Relaxed structures from a DFT study of these cases:
- the reaction SiMe2(NMe2)2 → C6H17N2Si* + H* (by C-H scission, with the H going to the surface's N; SiMe2(NMe2)2 = bis(dimethylamino)dimethylsilane) on bare TiN(100)
- the reaction SiMe2(NMe2)2 → C6H17N2Si* + H* (by C-H scission, on the surface's metal atoms; SiMe2(NMe2)2 = bis(dimethylamino)dimethylsilane) on bare TiN(100)
- bis(dimethylamino)dimethylsilane adsorbed on bare TiN(100)
- the reaction SiMe2(NMe2)2 → SiMe2(NMe2)* + NMe2* (SiMe2(NMe2)2 = bis(dimethylamino)dimethylsilane) on bare TiN(100)

They can include metastable forms and reference structures, such as a clean host or a free molecule. Learned potentials proposed many of the starting structures, and made any amorphous part.

A slab (C6H18N54SiTi52), relaxed in r2SCAN+rVV10 with the first 52 atoms held:
131
Lattice="10.77 0 0 0 10.77 0 0 0 27.5" pbc="T T F"
N 0 0 6
Ti 2.071 0.414 6
N 4.142 0.828 6
Ti 6.214 1.243 6
N 8.285 1.657 6
Ti 10.356 2.071 6
N 1.657 2.485 6
Ti 3.728 2.9 6
N 5.799 3.314 6
Ti 7.87 3.728 6
N 9.942 4.142 6
Ti 1.243 4.557 6
N 3.314 4.971 6
Ti 5.385 5.385 6
N 7.456 5.799 6
Ti 9.527 6.214 6
N 0.828 6.628 6
Ti 2.9 7.042 6
N 4.971 7.456 6
Ti 7.042 7.87 6
N 9.113 8.285 6
Ti 0.414 8.699 6
N 2.485 9.113 6
Ti 4.557 9.527 6
N 6.628 9.942 6
Ti 8.699 10.356 6
Ti 0 0 8.112
N 2.071 0.414 8.112
Ti 4.142 0.828 8.112
N 6.214 1.243 8.112
Ti 8.285 1.657 8.112
N 10.356 2.071 8.112
Ti 1.657 2.485 8.112
N 3.728 2.9 8.112
Ti 5.799 3.314 8.112
N 7.87 3.728 8.112
Ti 9.942 4.142 8.112
N 1.243 4.557 8.112
Ti 3.314 4.971 8.112
N 5.385 5.385 8.112
Ti 7.456 5.799 8.112
N 9.527 6.214 8.112
Ti 0.828 6.628 8.112
N 2.9 7.042 8.112
Ti 4.971 7.456 8.112
N 7.042 7.87 8.112
Ti 9.113 8.285 8.112
N 0.414 8.699 8.112
Ti 2.485 9.113 8.112
N 4.557 9.527 8.112
Ti 6.628 9.942 8.112
N 8.699 10.356 8.112
Ti 2.054 0.409 10.235
N 4.139 0.828 10.239
Ti 6.218 1.241 10.222
N 8.287 1.654 10.237
Ti 10.358 2.049 10.232
N 1.656 2.484 10.237
Ti 3.728 2.899 10.225
N 5.8 3.314 10.238
Ti 7.87 3.731 10.223
N 9.941 4.142 10.239
Ti 1.243 4.557 10.223
N 3.313 4.972 10.239
Ti 5.383 5.387 10.224
N 7.457 5.802 10.237
Ti 9.525 6.234 10.231
N 0.826 6.631 10.235
Ti 2.892 7.043 10.228
N 4.972 7.458 10.24
Ti 7.058 7.876 10.235
Ti 0.397 8.711 10.25
N 2.482 9.113 10.236
Ti 4.557 9.528 10.223
N 6.633 9.942 10.238
N 9.114 8.286 10.255
Ti 8.721 10.341 10.255
N 0.001 10.767 10.256
Ti 4.148 0.832 12.228
Ti 8.28 1.666 12.224
Ti 1.657 2.492 12.227
Ti 5.798 3.315 12.234
Ti 9.94 4.141 12.223
Ti 3.315 4.971 12.235
Ti 7.45 5.795 12.227
Ti 0.833 6.62 12.226
Ti 4.966 7.455 12.231
Ti 2.496 9.113 12.227
Ti 6.62 9.942 12.226
Ti 9.116 8.284 12.337
Ti 10.769 10.765 12.337
N 2.082 0.424 12.374
N 6.212 1.246 12.393
N 10.352 2.08 12.375
N 3.729 2.902 12.394
N 7.869 3.728 12.397
N 1.241 4.555 12.4
N 5.384 5.385 12.396
N 9.523 6.201 12.372
N 2.902 7.04 12.399
N 7.031 7.869 12.378
N 0.429 8.69 12.385
N 4.557 9.53 12.401
N 8.69 10.361 12.399
H 7.591 0.329 14.615
H 10.037 6.251 14.742
H 0.489 7.524 14.826
N 9.243 8.193 14.833
H 1.54 9.12 14.846
N 0.11 10.692 14.839
H 2.208 10.752 14.763
H 0.955 1.848 14.909
H 7.831 6.635 14.904
H 9.969 1.84 14.974
H 7.12 8.243 14.972
C 10.285 7.209 15.202
C 1.429 10.139 15.219
C 0.089 1.322 15.322
C 7.958 7.641 15.318
C 7.966 0.046 15.6
Si 9.52 9.795 15.58
H 7.174 10.269 16.118
H 8.138 0.961 16.171
H 10.354 7.069 16.288
H 1.577 10.136 16.306
H 0.157 1.382 16.418
H 7.932 7.552 16.414
C 9.948 9.51 17.388
H 0.074 8.912 17.555
H 9.119 9.01 17.895
H 10.094 10.468 17.894

A slab (C6H18N54SiTi52), relaxed in r2SCAN+rVV10 with the first 52 atoms held:
131
Lattice="10.77 0 0 0 10.77 0 0 0 27.5" pbc="T T F"
N 0 0 6
Ti 2.071 0.414 6
N 4.142 0.828 6
Ti 6.214 1.243 6
N 8.285 1.657 6
Ti 10.356 2.071 6
N 1.657 2.485 6
Ti 3.728 2.9 6
N 5.799 3.314 6
Ti 7.87 3.728 6
N 9.942 4.142 6
Ti 1.243 4.557 6
N 3.314 4.971 6
Ti 5.385 5.385 6
N 7.456 5.799 6
Ti 9.527 6.214 6
N 0.828 6.628 6
Ti 2.9 7.042 6
N 4.971 7.456 6
Ti 7.042 7.87 6
N 9.113 8.285 6
Ti 0.414 8.699 6
N 2.485 9.113 6
Ti 4.557 9.527 6
N 6.628 9.942 6
Ti 8.699 10.356 6
Ti 0 0 8.112
N 2.071 0.414 8.112
Ti 4.142 0.828 8.112
N 6.214 1.243 8.112
Ti 8.285 1.657 8.112
N 10.356 2.071 8.112
Ti 1.657 2.485 8.112
N 3.728 2.9 8.112
Ti 5.799 3.314 8.112
N 7.87 3.728 8.112
Ti 9.942 4.142 8.112
N 1.243 4.557 8.112
Ti 3.314 4.971 8.112
N 5.385 5.385 8.112
Ti 7.456 5.799 8.112
N 9.527 6.214 8.112
Ti 0.828 6.628 8.112
N 2.9 7.042 8.112
Ti 4.971 7.456 8.112
N 7.042 7.87 8.112
Ti 9.113 8.285 8.112
N 0.414 8.699 8.112
Ti 2.485 9.113 8.112
N 4.557 9.527 8.112
Ti 6.628 9.942 8.112
N 8.699 10.356 8.112
Ti 2.067 0.413 10.23
N 4.141 0.828 10.241
Ti 6.215 1.238 10.228
N 8.285 1.655 10.235
Ti 10.357 2.061 10.226
N 1.657 2.485 10.24
Ti 3.728 2.899 10.226
N 5.799 3.314 10.24
Ti 7.869 3.734 10.224
N 9.941 4.143 10.239
Ti 1.243 4.557 10.227
N 3.314 4.972 10.239
Ti 5.385 5.388 10.226
N 7.456 5.802 10.236
Ti 9.524 6.232 10.231
N 0.826 6.629 10.236
Ti 2.894 7.043 10.225
N 4.973 7.458 10.241
Ti 7.059 7.878 10.243
Ti 0.396 8.699 10.243
N 2.484 9.113 10.242
Ti 4.565 9.529 10.228
N 6.631 9.941 10.239
Ti 8.703 10.337 10.247
N -0.001 10.766 10.239
N 9.113 8.284 10.256
Ti 0 0.004 12.247
Ti 4.141 0.83 12.236
Ti 8.282 1.67 12.22
Ti 1.658 2.487 12.235
Ti 5.797 3.315 12.234
Ti 9.943 4.138 12.226
Ti 3.315 4.971 12.235
Ti 7.45 5.793 12.23
Ti 0.836 6.626 12.23
Ti 4.964 7.455 12.231
Ti 2.492 9.115 12.232
Ti 6.626 9.947 12.247
Ti 9.115 8.273 12.346
N 2.074 0.417 12.397
N 6.213 1.249 12.39
N 10.354 2.076 12.388
N 3.728 2.901 12.393
N 7.87 3.728 12.396
N 1.243 4.555 12.396
N 5.382 5.385 12.396
N 9.531 6.198 12.359
N 2.901 7.042 12.397
N 7.032 7.867 12.385
N 0.425 8.7 12.385
N 4.554 9.529 12.397
N 8.697 10.363 12.388
H 7.206 0.195 14.632
H 9.845 0.721 14.629
H 8.399 6.021 14.675
H 10.64 6.467 14.672
N 9.175 7.975 14.815
H 6.539 9.333 14.807
H 0.319 10.241 14.801
H 7.17 7.281 14.916
H 0.524 8.101 14.917
C 8.172 6.96 15.196
C 10.491 7.421 15.195
C 7.149 10.099 15.299
C 10.232 10.714 15.296
Si 8.872 9.504 15.717
H 10.616 0.458 16.179
H 6.6 10.425 16.184
H 8.202 6.747 16.273
H 10.545 7.21 16.271
N 8.931 9.223 17.422
H 6.896 8.721 17.599
H 0.234 9.535 17.588
C 7.805 8.747 18.198
C 10.157 9.214 18.193
H 7.978 7.731 18.583
H 10.387 8.21 18.579
H 7.622 9.396 19.065
H 10.083 9.887 19.058

A slab (C6H18N54SiTi52), relaxed in r2SCAN+rVV10 with the first 52 atoms held:
131
Lattice="10.77 0 0 0 10.77 0 0 0 27.5" pbc="T T F"
N 0 0 6
Ti 2.071 0.414 6
N 4.142 0.828 6
Ti 6.214 1.243 6
N 8.285 1.657 6
Ti 10.356 2.071 6
N 1.657 2.485 6
Ti 3.728 2.9 6
N 5.799 3.314 6
Ti 7.87 3.728 6
N 9.942 4.142 6
Ti 1.243 4.557 6
N 3.314 4.971 6
Ti 5.385 5.385 6
N 7.456 5.799 6
Ti 9.527 6.214 6
N 0.828 6.628 6
Ti 2.9 7.042 6
N 4.971 7.456 6
Ti 7.042 7.87 6
N 9.113 8.285 6
Ti 0.414 8.699 6
N 2.485 9.113 6
Ti 4.557 9.527 6
N 6.628 9.942 6
Ti 8.699 10.356 6
Ti 0 0 8.112
N 2.071 0.414 8.112
Ti 4.142 0.828 8.112
N 6.214 1.243 8.112
Ti 8.285 1.657 8.112
N 10.356 2.071 8.112
Ti 1.657 2.485 8.112
N 3.728 2.9 8.112
Ti 5.799 3.314 8.112
N 7.87 3.728 8.112
Ti 9.942 4.142 8.112
N 1.243 4.557 8.112
Ti 3.314 4.971 8.112
N 5.385 5.385 8.112
Ti 7.456 5.799 8.112
N 9.527 6.214 8.112
Ti 0.828 6.628 8.112
N 2.9 7.042 8.112
Ti 4.971 7.456 8.112
N 7.042 7.87 8.112
Ti 9.113 8.285 8.112
N 0.414 8.699 8.112
Ti 2.485 9.113 8.112
N 4.557 9.527 8.112
Ti 6.628 9.942 8.112
N 8.699 10.356 8.112
N -0.001 0.001 10.242
Ti 2.071 0.413 10.226
N 4.143 0.829 10.24
Ti 6.214 1.245 10.224
N 8.285 1.658 10.243
Ti 10.354 2.076 10.231
N 1.656 2.485 10.239
Ti 3.726 2.9 10.224
N 5.801 3.315 10.241
Ti 7.876 3.737 10.239
N 9.94 4.144 10.239
Ti 1.234 4.556 10.23
N 3.314 4.971 10.242
Ti 5.393 5.387 10.228
N 7.457 5.799 10.239
Ti 9.521 6.211 10.242
N 0.827 6.627 10.242
Ti 2.901 7.042 10.225
N 4.973 7.456 10.241
Ti 7.048 7.864 10.237
N 9.113 8.283 10.24
Ti 0.41 8.696 10.229
N 2.485 9.112 10.241
Ti 4.559 9.527 10.225
N 6.629 9.941 10.242
Ti 8.7 10.352 10.227
Ti 0.002 0.002 12.236
Ti 4.143 0.827 12.235
Ti 8.283 1.654 12.236
Ti 1.663 2.482 12.232
Ti 5.795 3.31 12.235
Ti 3.317 4.971 12.235
Ti 0.831 6.629 12.236
Ti 4.966 7.458 12.235
Ti 9.116 8.289 12.248
Ti 2.486 9.114 12.237
Ti 6.625 9.944 12.235
Ti 9.945 4.141 12.255
Ti 7.451 5.797 12.258
N 2.072 0.414 12.392
N 6.212 1.241 12.392
N 10.359 2.068 12.392
N 3.729 2.899 12.392
N 7.866 3.722 12.395
N 1.252 4.558 12.38
N 5.378 5.384 12.382
N 9.531 6.215 12.388
N 2.9 7.042 12.395
N 7.038 7.877 12.387
N 0.418 8.701 12.388
N 4.556 9.528 12.392
N 8.699 10.36 12.387
H 0.102 4.104 14.498
H 7.332 6.612 14.509
H 9.941 7.832 14.739
H 9.12 3.915 14.819
H 7.265 4.852 14.851
H 8.645 9.066 14.875
C 10.088 4.144 15.273
C 7.265 5.849 15.3
C 9.464 8.552 15.413
H 1.352 5.844 15.542
H 10.216 9.318 15.648
H 6.285 5.99 15.765
N 10.086 5.446 15.895
H 10.323 3.326 15.973
C 0.633 5.821 16.375
Si 8.654 6.188 16.512
N 9.004 7.874 16.605
H 0.6 6.814 16.825
H 1.023 5.113 17.122
H 7.523 9.297 17.153
C 8.403 8.777 17.563
H 9.122 9.546 17.87
H 8.048 4.503 18.187
C 8.167 5.589 18.213
H 8.092 8.239 18.458
H 7.219 6.008 18.559
H 8.933 5.818 18.958

A slab (C6H18N54SiTi52), relaxed in r2SCAN+rVV10 with the first 52 atoms held:
131
Lattice="10.77 0 0 0 10.77 0 0 0 27.5" pbc="T T F"
N 0 0 6
Ti 2.071 0.414 6
N 4.142 0.828 6
Ti 6.214 1.243 6
N 8.285 1.657 6
Ti 10.356 2.071 6
N 1.657 2.485 6
Ti 3.728 2.9 6
N 5.799 3.314 6
Ti 7.87 3.728 6
N 9.942 4.142 6
Ti 1.243 4.557 6
N 3.314 4.971 6
Ti 5.385 5.385 6
N 7.456 5.799 6
Ti 9.527 6.214 6
N 0.828 6.628 6
Ti 2.9 7.042 6
N 4.971 7.456 6
Ti 7.042 7.87 6
N 9.113 8.285 6
Ti 0.414 8.699 6
N 2.485 9.113 6
Ti 4.557 9.527 6
N 6.628 9.942 6
Ti 8.699 10.356 6
Ti 0 0 8.112
N 2.071 0.414 8.112
Ti 4.142 0.828 8.112
N 6.214 1.243 8.112
Ti 8.285 1.657 8.112
N 10.356 2.071 8.112
Ti 1.657 2.485 8.112
N 3.728 2.9 8.112
Ti 5.799 3.314 8.112
N 7.87 3.728 8.112
Ti 9.942 4.142 8.112
N 1.243 4.557 8.112
Ti 3.314 4.971 8.112
N 5.385 5.385 8.112
Ti 7.456 5.799 8.112
N 9.527 6.214 8.112
Ti 0.828 6.628 8.112
N 2.9 7.042 8.112
Ti 4.971 7.456 8.112
N 7.042 7.87 8.112
Ti 9.113 8.285 8.112
N 0.414 8.699 8.112
Ti 2.485 9.113 8.112
N 4.557 9.527 8.112
Ti 6.628 9.942 8.112
N 8.699 10.356 8.112
Ti 2.055 0.409 10.238
N 4.14 0.828 10.24
Ti 6.217 1.24 10.222
N 8.287 1.653 10.234
Ti 10.36 2.05 10.227
N 1.656 2.484 10.239
Ti 3.728 2.9 10.224
N 5.799 3.315 10.239
Ti 7.87 3.732 10.223
N 9.941 4.142 10.237
Ti 1.242 4.556 10.225
N 3.312 4.972 10.239
Ti 5.382 5.389 10.223
N 7.456 5.802 10.236
Ti 9.526 6.234 10.229
N 0.827 6.632 10.231
Ti 2.895 7.044 10.226
N 4.973 7.459 10.241
Ti 7.058 7.878 10.242
Ti 0.396 8.712 10.249
N 2.482 9.113 10.239
Ti 4.56 9.529 10.224
N 6.633 9.942 10.238
N 9.114 8.285 10.251
Ti 8.718 10.339 10.253
N 0 10.768 10.258
Ti 4.148 0.83 12.231
Ti 8.279 1.669 12.218
Ti 1.66 2.491 12.229
Ti 5.797 3.316 12.232
Ti 9.94 4.139 12.219
Ti 3.315 4.972 12.236
Ti 7.449 5.793 12.228
Ti 0.839 6.619 12.224
Ti 4.966 7.457 12.233
Ti 2.493 9.118 12.227
Ti 6.627 9.947 12.233
Ti 10.755 0.001 12.339
Ti 9.123 8.269 12.33
N 2.08 0.421 12.39
N 6.212 1.247 12.39
N 10.351 2.08 12.368
N 3.728 2.902 12.393
N 7.87 3.727 12.402
N 1.242 4.554 12.402
N 5.383 5.386 12.395
N 9.526 6.197 12.362
N 2.902 7.043 12.399
N 7.035 7.867 12.393
N 0.429 8.695 12.378
N 4.556 9.53 12.397
N 8.69 10.361 12.396
H 10.441 6.273 14.681
H 0.662 7.74 14.656
H 7.598 0.614 14.819
H 8.241 6.274 14.824
N 9.34 8.059 14.785
H 6.959 9.753 14.828
H 1.939 0.325 14.943
N 10.639 10.748 14.87
H 9.444 1.742 14.975
H 0.405 2.014 14.953
H 7.247 7.72 15.011
H 1.506 9.393 15.024
C 10.554 7.277 15.101
C 10.393 1.359 15.345
C 8.195 7.266 15.287
C 1.219 10.388 15.359
C 7.635 10.436 15.354
Si 9.341 9.69 15.512
H 10.708 7.173 16.183
H 7.204 10.598 16.346
H 10.41 1.423 16.442
H 8.24 7.122 16.376
H 1.282 10.424 16.454
C 9.659 9.489 17.354
H 10.596 8.991 17.6
H 8.848 8.916 17.812
H 9.668 10.465 17.845

A slab (C6H18N54SiTi52), relaxed in r2SCAN+rVV10 with the first 52 atoms held:
131
Lattice="10.77 0 0 0 10.77 0 0 0 27.5" pbc="T T F"
N 0 0 6
Ti 2.071 0.414 6
N 4.142 0.828 6
Ti 6.214 1.243 6
N 8.285 1.657 6
Ti 10.356 2.071 6
N 1.657 2.485 6
Ti 3.728 2.9 6
N 5.799 3.314 6
Ti 7.87 3.728 6
N 9.942 4.142 6
Ti 1.243 4.557 6
N 3.314 4.971 6
Ti 5.385 5.385 6
N 7.456 5.799 6
Ti 9.527 6.214 6
N 0.828 6.628 6
Ti 2.9 7.042 6
N 4.971 7.456 6
Ti 7.042 7.87 6
N 9.113 8.285 6
Ti 0.414 8.699 6
N 2.485 9.113 6
Ti 4.557 9.527 6
N 6.628 9.942 6
Ti 8.699 10.356 6
Ti 0 0 8.112
N 2.071 0.414 8.112
Ti 4.142 0.828 8.112
N 6.214 1.243 8.112
Ti 8.285 1.657 8.112
N 10.356 2.071 8.112
Ti 1.657 2.485 8.112
N 3.728 2.9 8.112
Ti 5.799 3.314 8.112
N 7.87 3.728 8.112
Ti 9.942 4.142 8.112
N 1.243 4.557 8.112
Ti 3.314 4.971 8.112
N 5.385 5.385 8.112
Ti 7.456 5.799 8.112
N 9.527 6.214 8.112
Ti 0.828 6.628 8.112
N 2.9 7.042 8.112
Ti 4.971 7.456 8.112
N 7.042 7.87 8.112
Ti 9.113 8.285 8.112
N 0.414 8.699 8.112
Ti 2.485 9.113 8.112
N 4.557 9.527 8.112
Ti 6.628 9.942 8.112
N 8.699 10.356 8.112
N 0 0.003 10.236
Ti 2.068 0.433 10.232
N 4.141 0.83 10.236
Ti 6.209 1.244 10.224
N 8.287 1.659 10.241
Ti 10.373 2.079 10.243
Ti 3.709 2.901 10.243
N 5.797 3.314 10.242
Ti 7.878 3.729 10.228
N 9.944 4.142 10.239
Ti 1.247 4.537 10.247
N 3.313 4.968 10.239
Ti 5.381 5.383 10.23
N 7.456 5.798 10.241
Ti 9.53 6.21 10.227
N 0.83 6.625 10.235
Ti 2.901 7.033 10.225
N 4.971 7.456 10.24
Ti 7.042 7.87 10.226
N 9.113 8.285 10.24
Ti 0.413 8.705 10.224
N 2.485 9.115 10.239
Ti 4.556 9.528 10.226
N 6.627 9.943 10.24
Ti 8.698 10.359 10.225
N 1.657 2.485 10.257
Ti 4.151 0.826 12.231
Ti 8.278 1.656 12.232
Ti 5.806 3.316 12.232
Ti 9.939 4.147 12.246
Ti 3.314 4.976 12.247
Ti 7.455 5.801 12.236
Ti 0.825 6.64 12.22
Ti 4.972 7.458 12.235
Ti 9.111 8.286 12.234
Ti 2.487 9.108 12.226
Ti 6.629 9.942 12.235
Ti 10.764 10.764 12.23
Ti 1.659 2.476 12.346
N 2.074 0.399 12.359
N 6.215 1.243 12.397
N 10.346 2.068 12.385
N 3.739 2.901 12.385
N 7.868 3.73 12.397
N 1.241 4.564 12.388
N 5.388 5.388 12.397
N 9.526 6.22 12.39
N 2.898 7.046 12.389
N 7.042 7.872 12.393
N 0.414 8.699 12.396
N 4.557 9.526 12.397
N 8.696 10.356 12.396
H 10.528 5.135 14.596
H 2.394 5.697 14.642
H 0.941 0.222 14.676
H 3.181 0.667 14.67
N 1.717 2.175 14.816
H 3.63 4.436 14.789
H 10.48 1.482 14.909
H 3.836 2.3 14.921
H 9.823 3.537 14.885
C 0.711 1.162 15.194
C 3.032 1.619 15.195
C 10.469 4.311 15.313
C 2.782 4.91 15.297
Si 1.418 3.703 15.721
H 9.958 4.705 16.194
H 3.18 5.412 16.181
H 0.736 0.951 16.272
H 3.083 1.404 16.271
N 1.478 3.419 17.425
H 10.206 2.945 17.6
H 3.555 3.704 17.589
C 0.345 2.962 18.202
C 2.703 3.398 18.196
H 0.503 1.946 18.592
H 2.919 2.393 18.587
H 0.167 3.619 19.065
H 2.639 4.076 19.058

A slab (C6H18N54SiTi52), relaxed in r2SCAN+rVV10 with the first 52 atoms held:
131
Lattice="10.77 0 0 0 10.77 0 0 0 27.5" pbc="T T F"
N 0 0 6
Ti 2.071 0.414 6
N 4.142 0.828 6
Ti 6.214 1.243 6
N 8.285 1.657 6
Ti 10.356 2.071 6
N 1.657 2.485 6
Ti 3.728 2.9 6
N 5.799 3.314 6
Ti 7.87 3.728 6
N 9.942 4.142 6
Ti 1.243 4.557 6
N 3.314 4.971 6
Ti 5.385 5.385 6
N 7.456 5.799 6
Ti 9.527 6.214 6
N 0.828 6.628 6
Ti 2.9 7.042 6
N 4.971 7.456 6
Ti 7.042 7.87 6
N 9.113 8.285 6
Ti 0.414 8.699 6
N 2.485 9.113 6
Ti 4.557 9.527 6
N 6.628 9.942 6
Ti 8.699 10.356 6
Ti 0 0 8.112
N 2.071 0.414 8.112
Ti 4.142 0.828 8.112
N 6.214 1.243 8.112
Ti 8.285 1.657 8.112
N 10.356 2.071 8.112
Ti 1.657 2.485 8.112
N 3.728 2.9 8.112
Ti 5.799 3.314 8.112
N 7.87 3.728 8.112
Ti 9.942 4.142 8.112
N 1.243 4.557 8.112
Ti 3.314 4.971 8.112
N 5.385 5.385 8.112
Ti 7.456 5.799 8.112
N 9.527 6.214 8.112
Ti 0.828 6.628 8.112
N 2.9 7.042 8.112
Ti 4.971 7.456 8.112
N 7.042 7.87 8.112
Ti 9.113 8.285 8.112
N 0.414 8.699 8.112
Ti 2.485 9.113 8.112
N 4.557 9.527 8.112
Ti 6.628 9.942 8.112
N 8.699 10.356 8.112
Ti 2.07 0.415 10.226
N 4.143 0.829 10.239
Ti 6.216 1.238 10.231
N 8.285 1.655 10.243
Ti 10.354 2.066 10.225
N 1.655 2.486 10.24
Ti 3.728 2.9 10.225
N 5.8 3.314 10.242
Ti 7.869 3.735 10.229
N 9.94 4.144 10.241
Ti 1.241 4.557 10.227
N 3.314 4.971 10.24
Ti 5.39 5.387 10.227
N 7.457 5.802 10.241
Ti 9.521 6.227 10.242
N 0.825 6.627 10.232
Ti 2.892 7.04 10.226
N 4.973 7.457 10.234
Ti 7.06 7.875 10.247
Ti 0.399 8.694 10.228
N 2.485 9.113 10.237
Ti 4.567 9.529 10.223
N 6.632 9.94 10.238
Ti 8.697 10.339 10.247
N 10.768 10.768 10.237
N 9.114 8.285 10.262
Ti 0 0.006 12.232
Ti 4.14 0.831 12.233
Ti 8.284 1.662 12.236
Ti 1.656 2.486 12.236
Ti 5.798 3.314 12.237
Ti 9.942 4.137 12.232
Ti 3.313 4.969 12.235
Ti 7.452 5.797 12.248
Ti 0.834 6.622 12.231
Ti 4.957 7.452 12.219
Ti 2.492 9.117 12.222
Ti 6.626 9.943 12.248
Ti 9.127 8.28 12.338
N 0.428 8.704 12.347
N 2.072 0.415 12.397
N 6.21 1.247 12.394
N 10.355 2.072 12.396
N 3.727 2.9 12.393
N 7.869 3.726 12.398
N 1.243 4.553 12.396
N 5.379 5.384 12.391
N 9.531 6.204 12.386
N 2.9 7.043 12.395
N 7.035 7.868 12.386
N 4.552 9.528 12.382
N 8.701 10.363 12.398
H 0.787 7.574 14.492
H 6.635 6.596 14.615
H 6.013 8.748 14.559
H 0.25 9.807 14.671
H 6.543 10.454 14.665
H 8.11 5.656 14.913
H 10.392 6.289 14.918
N 9.618 8.262 14.954
H 9.362 10.359 15.018
C 10.72 7.303 15.15
C 6.212 9.569 15.247
C 10.117 9.614 15.265
C 7.387 6.344 15.367
H 5.259 9.852 15.711
Si 8.251 7.848 16.04
H 6.879 5.799 16.167
H 0.344 7.326 16.175
N 7.188 9.183 16.237
H 10.404 9.725 16.322
H 7.801 0.384 16.729
C 7.423 10.237 17.205
H 9.398 6.441 17.721
C 8.94 7.433 17.732
H 6.489 10.496 17.719
H 8.145 9.926 17.958
H 9.694 8.134 18.095
H 8.127 7.409 18.461

A slab (C6H18N54SiTi52), relaxed in r2SCAN+rVV10 with the first 52 atoms held:
131
Lattice="10.77 0 0 0 10.77 0 0 0 27.5" pbc="T T F"
N 0 0 6
Ti 2.071 0.414 6
N 4.142 0.828 6
Ti 6.214 1.243 6
N 8.285 1.657 6
Ti 10.356 2.071 6
N 1.657 2.485 6
Ti 3.728 2.9 6
N 5.799 3.314 6
Ti 7.87 3.728 6
N 9.942 4.142 6
Ti 1.243 4.557 6
N 3.314 4.971 6
Ti 5.385 5.385 6
N 7.456 5.799 6
Ti 9.527 6.214 6
N 0.828 6.628 6
Ti 2.9 7.042 6
N 4.971 7.456 6
Ti 7.042 7.87 6
N 9.113 8.285 6
Ti 0.414 8.699 6
N 2.485 9.113 6
Ti 4.557 9.527 6
N 6.628 9.942 6
Ti 8.699 10.356 6
Ti 0 0 8.112
N 2.071 0.414 8.112
Ti 4.142 0.828 8.112
N 6.214 1.243 8.112
Ti 8.285 1.657 8.112
N 10.356 2.071 8.112
Ti 1.657 2.485 8.112
N 3.728 2.9 8.112
Ti 5.799 3.314 8.112
N 7.87 3.728 8.112
Ti 9.942 4.142 8.112
N 1.243 4.557 8.112
Ti 3.314 4.971 8.112
N 5.385 5.385 8.112
Ti 7.456 5.799 8.112
N 9.527 6.214 8.112
Ti 0.828 6.628 8.112
N 2.9 7.042 8.112
Ti 4.971 7.456 8.112
N 7.042 7.87 8.112
Ti 9.113 8.285 8.112
N 0.414 8.699 8.112
Ti 2.485 9.113 8.112
N 4.557 9.527 8.112
Ti 6.628 9.942 8.112
N 8.699 10.356 8.112
Ti 2.048 0.412 10.234
N 4.14 0.831 10.237
Ti 6.231 1.248 10.227
N 8.285 1.665 10.233
Ti 10.347 2.042 10.247
N 1.654 2.486 10.234
Ti 3.728 2.904 10.216
N 5.798 3.315 10.235
Ti 7.866 3.748 10.224
N 9.942 4.14 10.237
Ti 1.24 4.554 10.212
N 3.32 4.971 10.235
Ti 5.415 5.392 10.218
Ti 9.496 6.217 10.224
N 0.822 6.628 10.238
Ti 2.902 7.036 10.214
N 4.972 7.456 10.235
Ti 7.052 7.848 10.226
N 9.11 8.287 10.24
Ti 0.399 8.715 10.241
N 2.487 9.111 10.235
Ti 4.565 9.529 10.224
N 6.632 9.938 10.243
N 10.769 10.765 10.239
N 7.457 5.798 10.26
Ti 8.708 10.358 10.255
Ti 4.126 0.841 12.228
Ti 8.259 1.744 12.234
Ti 1.662 2.51 12.226
Ti 5.777 3.315 12.226
Ti 9.951 4.165 12.224
Ti 3.305 4.969 12.224
Ti 0.855 6.625 12.22
Ti 4.969 7.439 12.226
Ti 9.113 8.182 12.236
Ti 2.512 9.094 12.228
Ti 6.527 9.933 12.228
Ti 0.127 0.013 12.314
N 2.092 0.42 12.401
N 6.205 1.243 12.384
N 10.353 2.08 12.373
N 3.725 2.907 12.388
N 7.868 3.718 12.368
N 1.245 4.559 12.389
N 5.367 5.379 12.352
N 9.538 6.211 12.372
N 2.902 7.035 12.391
N 7.03 7.882 12.354
N 0.418 8.686 12.373
N 4.556 9.523 12.398
Ti 7.435 5.774 12.55
N 8.68 10.349 12.671
Si 8.924 10.489 14.379
N 7.416 5.777 14.527
H 8.17 2.165 14.645
H 5.669 6.921 14.748
N 10.679 10.746 14.656
H 10.573 2.081 14.843
H 9.256 4.802 14.778
H 8.674 8.001 14.904
H 0.354 8.689 14.88
H 6.946 1.002 15.138
C 8.022 1.189 15.126
H 1.411 1.38 15.086
H 1.729 9.783 15.085
C 0.339 1.238 15.272
C 6.286 6.206 15.306
H 7.279 8.946 15.341
C 8.373 8.971 15.318
C 0.658 9.651 15.285
C 8.367 5.086 15.354
H 5.624 5.37 15.596
H 7.953 4.166 15.803
H 8.358 1.324 16.16
H 8.716 5.715 16.193
H 6.598 6.709 16.236
H 0.186 1.224 16.36
H 8.726 9.013 16.354
H 0.517 9.649 16.374
